Relaxed crystal structures

MnNi2 (C2/m), relaxed in r2SCAN:
{"group": "C2/m", "cell": {"a": 8.732, "b": 5.062, "c": 6.181, "beta": 89.63}, "sites": [["Mn", "2a", 0, 0, 0], ["Mn", "2b", 0, 0.5, 0], ["Mn", "4i", 0.6696, 0, 0.3381], ["Ni", "4e", 0.25, 0.25, 0], ["Ni", "4i", 0.1669, 0, 0.3298], ["Ni", "8j", 0.9168, 0.2491, 0.3355]]}

Mn2Ni3Ga (Immm), relaxed in r2SCAN:
{"group": "Immm", "cell": {"a": 4.131, "b": 5.693, "c": 12.421}, "sites": [["Mn", "2a", 0, 0, 0], ["Mn", "2d", 0.5, 0, 0.5], ["Mn", "4i", 0, 0, 0.3337], ["Ga", "4j", 0.5, 0, 0.1674], ["Ni", "4h", 0, 0.2501, 0.5], ["Ni", "8l", 0, 0.2498, 0.1663]]}

Mn2Ni3Ga (C2/m), relaxed in r2SCAN:
{"group": "C2/m", "cell": {"a": 12.805, "b": 5.596, "c": 4.175, "beta": 103}, "sites": [["Mn", "2a", 0, 0, 0], ["Mn", "2b", 0, 0.5, 0], ["Mn", "4i", 0.1661, 0, 0.6608], ["Ni", "4h", 0, 0.25, 0.5], ["Ni", "8j", 0.1664, 0.25, 0.1634], ["Ga", "4i", 0.3329, 0, 0.3345]]}

Mn2Ni3Ga (I4/mmm), relaxed in r2SCAN:
{"group": "I4/mmm", "cell": {"a": 3.957, "c": 18.615}, "sites": [["Mn", "2a", 0, 0, 0], ["Mn", "2b", 0, 0, 0.5], ["Mn", "4e", 0, 0, 0.3332], ["Ga", "4e", 0, 0, 0.1676], ["Ni", "8g", 0, 0.5, 0.0844], ["Ni", "4d", 0, 0.5, 0.25]]}
